Relaxed structures from a DFT study of Mo on Au's site at the top of the slip by 1/6[11-2] on (111) in Au (Fm-3m)

They can include metastable forms and reference structures, such as a clean host or a free molecule. Learned potentials proposed many of the starting structures, and made any amorphous part.

A guest at one site (Au107Mo, net moment 3.2 μB), relaxed in r2SCAN with the slip held:
108
Lattice="8.7494 -5.0515 0 0 10.1029 0 0.802 0.4631 21.5242" pbc="T T T"
Au 5.833 -1.684 1.136
Au 8.749 -1.684 1.14
Au 1.458 0.842 1.144
Au 4.374 0.841 1.14
Au 7.292 0.843 1.135
Au 2.916 3.367 1.14
Au 5.833 3.367 1.138
Au 8.749 3.369 1.143
Au 1.458 5.894 1.136
Au 4.376 5.894 1.135
Au 7.292 5.892 1.143
Au 2.916 8.419 1.14
Au 8.749 -3.368 3.524
Au 4.374 -0.842 3.522
Au 7.292 -0.842 3.516
Au 2.917 1.684 3.523
Au 5.835 1.681 3.515
Au 8.749 1.684 3.519
Au 1.458 4.209 3.522
Au 4.373 4.212 3.515
Au 7.291 4.21 3.529
Au 2.917 6.736 3.516
Au 5.833 6.735 3.519
Au 1.458 9.261 3.524
Au 7.277 -2.517 5.895
Au 2.905 0.007 5.919
Au 5.829 0.003 5.903
Au 8.748 -0.007 5.905
Au 1.458 2.513 5.919
Au 4.391 2.535 5.888
Au 7.296 2.525 5.904
Au 2.917 5.047 5.903
Au 5.834 5.056 5.904
Au 8.763 5.059 5.924
Au 1.459 7.561 5.895
Au 4.368 7.58 5.905
Au 5.83 -1.684 8.295
Au 8.761 -1.707 8.294
Mo 1.464 0.845 8.307
Au 4.359 0.841 8.29
Au 7.291 0.84 8.291
Au 2.908 3.355 8.29
Au 5.83 3.366 8.291
Au 8.761 3.381 8.292
Au 1.457 5.891 8.295
Au 4.373 5.895 8.291
Au 7.308 5.897 8.292
Au 2.902 8.441 8.294
Au 2.253 -0.383 10.742
Au 8.095 -0.375 10.744
Au 0.795 2.143 10.742
Au 3.705 2.139 10.734
Au 6.635 2.15 10.743
Au 5.179 4.671 10.743
Au 8.106 4.68 10.738
Au 3.723 7.198 10.744
Au 6.631 -2.9 10.752
Au 5.183 -0.38 10.753
Au 2.262 4.679 10.753
Au 0.804 7.193 10.752
Au 5.178 -2.065 13.14
Au 8.091 -2.054 13.144
Au 0.804 0.464 13.14
Au 3.718 0.459 13.138
Au 6.634 0.467 13.137
Au 2.257 2.99 13.138
Au 5.168 2.984 13.122
Au 8.093 2.992 13.133
Au 0.801 5.517 13.14
Au 3.722 5.512 13.137
Au 6.638 5.513 13.133
Au 2.267 8.034 13.144
Au 8.093 -3.747 15.516
Au 3.719 -1.221 15.522
Au 6.631 -1.218 15.524
Au 2.262 1.306 15.517
Au 5.179 1.308 15.518
Au 8.093 1.306 15.52
Au 0.802 3.831 15.522
Au 3.723 3.831 15.518
Au 6.632 3.829 15.51
Au 2.26 6.352 15.524
Au 5.177 6.356 15.52
Au 0.801 8.882 15.516
Au 6.635 -2.904 17.9
Au 2.26 -0.378 17.897
Au 5.174 -0.376 17.903
Au 8.092 -0.379 17.902
Au 0.802 2.146 17.897
Au 3.718 2.147 17.899
Au 6.636 2.15 17.901
Au 2.261 4.669 17.903
Au 5.18 4.672 17.901
Au 8.093 4.672 17.895
Au 0.803 7.198 17.9
Au 3.718 7.197 17.902
Au 5.178 -2.061 20.28
Au 8.095 -2.065 20.281
Au 0.801 0.463 20.282
Au 3.716 0.464 20.285
Au 6.635 0.463 20.282
Au 2.26 2.986 20.285
Au 5.176 2.988 20.282
Au 8.093 2.991 20.281
Au 0.804 5.515 20.28
Au 3.719 5.514 20.282
Au 6.636 5.513 20.281
Au 2.259 8.043 20.281

A guest at one site (Au107Mo, net moment 3.1 μB), relaxed in r2SCAN with the slip held:
108
Lattice="8.7494 -5.0515 0 0 10.1029 0 0.802 0.4631 21.5242" pbc="T T T"
Au 5.834 -1.685 1.134
Au 8.748 -1.685 1.135
Au 1.46 0.843 1.145
Au 4.375 0.842 1.145
Au 7.29 0.842 1.142
Au 2.916 3.368 1.145
Au 5.832 3.367 1.143
Au 8.752 3.367 1.135
Au 1.458 5.895 1.134
Au 4.374 5.892 1.142
Au 7.292 5.896 1.135
Au 2.915 8.419 1.135
Au 8.754 -3.36 3.524
Au 4.374 -0.864 3.509
Au 7.282 -0.841 3.522
Au 2.928 1.691 3.542
Au 5.823 1.691 3.539
Au 8.744 1.69 3.523
Au 1.439 4.22 3.509
Au 4.376 4.198 3.539
Au 7.31 4.221 3.507
Au 2.912 6.727 3.522
Au 5.836 6.727 3.523
Au 1.467 9.262 3.524
Au 7.29 -2.523 5.903
Au 2.926 0.019 5.905
Au 5.82 0.021 5.903
Au 8.749 0 5.903
Au 1.479 2.524 5.905
Mo 4.375 2.526 5.903
Au 7.271 2.526 5.902
Au 2.929 5.03 5.903
Au 5.823 5.034 5.902
Au 8.749 5.051 5.903
Au 1.46 7.575 5.903
Au 4.374 7.577 5.903
Au 5.839 -1.672 8.29
Au 8.759 -1.689 8.293
Au 1.428 0.824 8.309
Au 7.312 0.829 8.307
Au 4.372 0.858 8.275
Au 2.929 3.357 8.275
Au 5.823 3.362 8.272
Au 8.743 3.355 8.288
Au 1.472 5.892 8.29
Au 4.374 5.918 8.307
Au 7.277 5.894 8.288
Au 2.917 8.43 8.293
Au 6.63 -2.905 10.745
Au 5.176 -0.377 10.745
Au 3.72 2.148 10.743
Au 6.638 2.15 10.745
Au 2.261 4.671 10.745
Au 5.181 4.673 10.745
Au 8.095 4.673 10.738
Au 0.799 7.194 10.745
Au 2.263 -0.38 10.754
Au 8.093 -0.386 10.753
Au 0.803 2.15 10.754
Au 3.712 7.202 10.753
Au 5.177 -2.065 13.141
Au 8.091 -2.064 13.142
Au 0.798 0.461 13.134
Au 3.72 0.465 13.135
Au 6.636 0.462 13.135
Au 2.263 2.99 13.135
Au 5.179 2.99 13.131
Au 8.095 2.989 13.137
Au 0.8 5.516 13.141
Au 3.718 5.516 13.135
Au 6.636 5.516 13.137
Au 2.258 8.038 13.142
Au 8.095 -3.747 15.522
Au 3.719 -1.22 15.517
Au 6.633 -1.22 15.522
Au 2.26 1.305 15.513
Au 5.177 1.307 15.515
Au 8.09 1.307 15.522
Au 0.803 3.831 15.517
Au 3.721 3.83 15.515
Au 6.635 3.831 15.515
Au 2.26 6.355 15.522
Au 5.177 6.353 15.522
Au 0.803 8.884 15.522
Au 6.634 -2.906 17.9
Au 2.261 -0.376 17.9
Au 5.176 -0.376 17.899
Au 8.094 -0.378 17.898
Au 0.804 2.146 17.9
Au 3.718 2.146 17.898
Au 6.633 2.148 17.905
Au 2.262 4.67 17.899
Au 5.177 4.67 17.905
Au 8.091 4.671 17.9
Au 0.801 7.198 17.9
Au 3.72 7.199 17.898
Au 5.176 -2.062 20.278
Au 8.094 -2.063 20.276
Au 0.801 0.462 20.279
Au 3.719 0.465 20.285
Au 6.635 0.463 20.283
Au 2.262 2.988 20.285
Au 5.176 2.988 20.286
Au 8.092 2.989 20.285
Au 0.802 5.514 20.278
Au 3.719 5.514 20.283
Au 6.634 5.514 20.285
Au 2.261 8.041 20.276

A guest at one site (Au107Mo, net moment 3 μB), relaxed in r2SCAN with the slip held:
108
Lattice="8.7494 -5.0515 0 0 10.1029 0 0.802 0.4631 21.5242" pbc="T T T"
Au 5.823 -1.683 1.141
Au 8.73 -1.673 1.127
Au 7.286 0.849 1.141
Au 5.853 3.379 1.125
Au 8.758 3.369 1.142
Au 1.454 5.885 1.141
Au 4.378 5.885 1.141
Au 7.297 5.901 1.142
Au 2.916 8.396 1.127
Au 1.471 0.849 1.159
Au 4.364 0.849 1.159
Au 2.917 3.355 1.159
Au 8.771 -3.369 3.522
Au 4.363 -0.821 3.521
Au 7.291 -0.842 3.521
Mo 2.917 1.684 3.522
Au 5.811 1.685 3.52
Au 8.75 1.683 3.521
Au 1.47 4.189 3.521
Au 4.365 4.191 3.52
Au 7.291 4.21 3.522
Au 2.916 6.735 3.521
Au 5.832 6.736 3.521
Au 1.468 9.28 3.522
Au 7.297 -2.533 5.901
Au 2.916 0.013 5.884
Au 5.853 -0.012 5.916
Au 8.759 0 5.901
Au 1.469 2.519 5.884
Au 4.364 2.519 5.883
Au 7.286 2.518 5.9
Au 8.729 5.04 5.919
Au 2.916 5.074 5.916
Au 5.824 5.051 5.9
Au 1.455 7.586 5.901
Au 4.379 7.585 5.901
Au 5.834 -1.686 8.3
Au 8.751 -1.684 8.287
Au 1.459 0.843 8.289
Au 4.374 0.842 8.288
Au 7.292 0.842 8.297
Au 2.916 3.368 8.288
Au 5.832 3.367 8.286
Au 8.749 3.365 8.3
Au 1.457 5.896 8.3
Au 4.375 5.894 8.297
Au 7.289 5.894 8.3
Au 2.917 8.421 8.287
Au 2.259 -0.378 10.742
Au 5.177 -0.377 10.748
Au 8.093 -0.379 10.748
Au 0.802 2.146 10.742
Au 3.72 2.148 10.742
Au 6.637 2.148 10.746
Au 2.262 4.672 10.748
Au 5.179 4.674 10.746
Au 3.718 7.198 10.748
Au 6.633 -2.905 10.753
Au 8.091 4.671 10.751
Au 0.801 7.196 10.753
Au 5.174 -2.063 13.14
Au 8.094 -2.062 13.134
Au 0.802 0.463 13.133
Au 3.719 0.465 13.133
Au 6.632 0.465 13.139
Au 2.262 2.988 13.133
Au 5.176 2.989 13.133
Au 8.094 2.99 13.142
Au 0.801 5.512 13.14
Au 3.718 5.511 13.139
Au 6.636 5.515 13.142
Au 2.261 8.041 13.134
Au 8.096 -3.747 15.519
Au 3.717 -1.217 15.518
Au 6.636 -1.22 15.517
Au 2.26 1.305 15.517
Au 5.175 1.306 15.523
Au 8.092 1.304 15.519
Au 0.804 3.828 15.518
Au 3.719 3.828 15.523
Au 6.632 3.829 15.519
Au 2.261 6.357 15.517
Au 5.176 6.356 15.519
Au 0.803 8.885 15.519
Au 6.636 -2.905 17.894
Au 2.261 -0.376 17.904
Au 5.177 -0.379 17.901
Au 8.094 -0.379 17.897
Au 0.804 2.146 17.904
Au 3.717 2.146 17.904
Au 6.634 2.147 17.904
Au 2.26 4.673 17.901
Au 5.176 4.672 17.904
Au 8.092 4.672 17.897
Au 0.802 7.199 17.894
Au 3.718 7.199 17.897
Au 5.178 -2.064 20.276
Au 8.092 -2.064 20.277
Au 0.803 0.464 20.287
Au 3.719 0.463 20.288
Au 6.634 0.463 20.286
Au 2.26 2.989 20.288
Au 5.176 2.988 20.287
Au 8.096 2.988 20.277
Au 0.801 5.516 20.276
Au 3.718 5.513 20.286
Au 6.636 5.517 20.277
Au 2.259 8.039 20.277

A guest at one site (Au107Mo, net moment 3 μB), relaxed in r2SCAN with the slip held:
108
Lattice="8.7494 -5.0515 0 0 10.1029 0 0.802 0.4631 21.5242" pbc="T T T"
Au 5.833 -1.684 1.14
Au 8.761 -1.704 1.14
Mo 1.458 0.842 1.14
Au 4.353 0.843 1.139
Au 7.292 0.841 1.14
Au 2.906 3.348 1.139
Au 5.833 3.368 1.139
Au 8.76 3.387 1.14
Au 1.458 5.893 1.14
Au 4.374 5.894 1.14
Au 7.313 5.893 1.14
Au 2.905 8.44 1.14
Au 8.76 -3.374 3.502
Au 4.395 -0.853 3.534
Au 7.3 -0.842 3.519
Au 2.904 1.677 3.502
Au 5.828 1.677 3.518
Au 8.746 1.693 3.519
Au 1.458 4.233 3.534
Au 4.366 4.209 3.518
Au 7.271 4.198 3.536
Au 2.921 6.744 3.519
Au 5.839 6.728 3.519
Au 1.458 9.274 3.502
Au 7.292 -2.526 5.899
Au 2.917 -0.001 5.897
Au 5.834 0.001 5.908
Au 8.747 0.002 5.908
Au 1.458 2.527 5.897
Au 4.374 2.525 5.898
Au 7.29 2.523 5.908
Au 2.918 5.052 5.908
Au 5.83 5.052 5.908
Au 8.751 5.052 5.9
Au 1.458 7.579 5.899
Au 4.375 7.574 5.908
Au 5.831 -1.684 8.296
Au 8.748 -1.684 8.29
Au 1.46 0.843 8.287
Au 4.373 0.843 8.291
Au 7.29 0.843 8.299
Au 2.916 3.366 8.291
Au 5.835 3.369 8.296
Au 8.752 3.368 8.291
Au 1.457 5.892 8.296
Au 4.375 5.892 8.299
Au 7.293 5.895 8.291
Au 2.916 8.418 8.29
Au 6.635 -2.904 10.746
Au 2.259 -0.377 10.742
Au 5.175 -0.377 10.749
Au 8.094 -0.381 10.748
Au 0.803 2.145 10.742
Au 3.718 2.147 10.745
Au 2.261 4.67 10.749
Au 8.092 4.672 10.744
Au 0.803 7.198 10.746
Au 3.717 7.2 10.748
Au 6.635 2.148 10.751
Au 5.178 4.672 10.751
Au 5.178 -2.061 13.135
Au 8.096 -2.065 13.135
Au 0.801 0.462 13.135
Au 3.717 0.464 13.141
Au 6.634 0.462 13.137
Au 2.261 2.987 13.141
Au 5.174 2.987 13.138
Au 8.094 2.99 13.137
Au 0.804 5.515 13.135
Au 3.718 5.514 13.137
Au 6.637 5.514 13.137
Au 2.259 8.044 13.135
Au 8.096 -3.747 15.522
Au 3.718 -1.221 15.519
Au 6.635 -1.221 15.515
Au 2.259 1.304 15.522
Au 5.176 1.304 15.522
Au 8.094 1.305 15.513
Au 0.802 3.831 15.519
Au 3.718 3.83 15.522
Au 6.634 3.83 15.516
Au 2.26 6.357 15.515
Au 5.177 6.357 15.513
Au 0.803 8.885 15.522
Au 6.633 -2.906 17.895
Au 2.261 -0.379 17.906
Au 5.175 -0.379 17.904
Au 8.093 -0.377 17.895
Au 0.802 2.147 17.906
Au 3.717 2.146 17.905
Au 6.638 2.146 17.896
Au 2.26 4.672 17.904
Au 5.177 4.675 17.896
Au 8.094 4.673 17.906
Au 0.8 7.198 17.895
Au 3.72 7.197 17.895
Au 5.167 -2.062 20.284
Au 8.073 -2.051 20.27
Au 0.814 0.47 20.302
Au 3.708 0.47 20.301
Au 6.629 0.47 20.284
Au 2.261 2.976 20.301
Au 5.197 3 20.268
Au 8.102 2.99 20.285
Au 0.798 5.506 20.284
Au 3.722 5.506 20.284
Au 6.64 5.522 20.285
Au 2.26 8.017 20.27

A guest at one site (Au107Mo, net moment 3 μB), relaxed in r2SCAN with the slip held:
108
Lattice="8.7494 -5.0515 0 0 10.1029 0 0.802 0.4631 21.5242" pbc="T T T"
Au 5.842 -1.685 1.138
Au 1.446 0.835 1.12
Au 4.37 0.834 1.136
Au 7.288 0.85 1.138
Au 2.907 3.367 1.136
Au 8.749 3.38 1.121
Au 1.462 5.902 1.138
Au 4.381 5.887 1.138
Au 7.302 5.887 1.121
Au 8.75 -1.661 1.152
Au 5.813 3.356 1.154
Au 2.937 8.408 1.152
Au 8.749 -3.367 3.515
Au 4.376 -0.841 3.526
Au 7.29 -0.84 3.527
Au 2.915 1.683 3.515
Au 5.832 1.681 3.526
Au 8.75 1.685 3.518
Au 1.46 4.21 3.526
Au 4.372 4.21 3.526
Au 7.292 4.21 3.517
Au 2.917 6.733 3.527
Au 5.834 6.735 3.518
Au 1.458 9.261 3.515
Au 7.292 -2.526 5.902
Au 2.915 0.001 5.9
Au 5.832 -0.001 5.909
Au 8.749 0 5.906
Au 1.458 2.524 5.9
Au 4.375 2.526 5.906
Au 7.292 2.526 5.9
Au 2.916 5.051 5.909
Au 5.834 5.052 5.9
Au 8.751 5.052 5.899
Au 1.458 7.578 5.902
Au 4.374 7.577 5.906
Au 5.831 -1.686 8.295
Au 8.75 -1.687 8.294
Au 1.461 0.843 8.292
Au 4.374 0.844 8.294
Au 7.291 0.841 8.294
Au 2.918 3.366 8.294
Au 5.836 3.37 8.292
Au 8.749 3.37 8.289
Au 1.455 5.893 8.295
Au 4.374 5.894 8.294
Au 7.293 5.892 8.289
Au 2.914 8.421 8.294
Au 6.638 -2.907 10.746
Au 5.178 -0.379 10.746
Au 8.096 -0.378 10.745
Au 3.715 2.145 10.748
Au 6.634 2.148 10.746
Au 2.26 4.673 10.746
Au 5.177 4.671 10.746
Au 8.091 4.671 10.748
Au 0.802 7.202 10.746
Au 3.721 7.201 10.745
Au 2.258 -0.378 10.751
Au 0.802 2.145 10.751
Au 5.177 -2.063 13.134
Au 8.093 -2.063 13.138
Au 0.801 0.462 13.141
Au 3.718 0.463 13.14
Au 6.636 0.463 13.131
Au 2.26 2.988 13.14
Au 5.176 2.988 13.134
Au 8.093 2.991 13.14
Au 0.802 5.515 13.134
Au 3.719 5.515 13.131
Au 6.637 5.513 13.14
Au 2.26 8.041 13.138
Au 8.093 -3.746 15.525
Au 3.717 -1.221 15.522
Au 6.634 -1.219 15.513
Au 2.259 1.304 15.523
Au 5.179 1.304 15.514
Au 8.092 1.304 15.514
Au 0.802 3.829 15.522
Au 3.719 3.833 15.514
Au 6.636 3.831 15.525
Au 2.262 6.355 15.513
Au 5.175 6.355 15.514
Au 0.802 8.882 15.525
Au 6.615 -2.894 17.888
Au 2.25 -0.372 17.919
Au 5.171 -0.372 17.902
Au 8.089 -0.387 17.902
Au 0.803 2.134 17.919
Au 6.644 2.147 17.904
Au 3.738 2.158 17.886
Au 2.263 4.664 17.902
Au 5.182 4.68 17.904
Au 8.105 4.68 17.92
Au 0.802 7.175 17.888
Au 3.709 7.199 17.902
Au 5.177 -2.063 20.282
Au 8.105 -2.084 20.282
Mo 0.802 0.463 20.282
Au 3.697 0.464 20.281
Au 6.636 0.462 20.282
Au 2.25 2.97 20.281
Au 5.177 2.989 20.282
Au 8.104 3.008 20.283
Au 0.802 5.515 20.282
Au 3.718 5.516 20.282
Au 6.657 5.514 20.283
Au 2.248 8.061 20.282
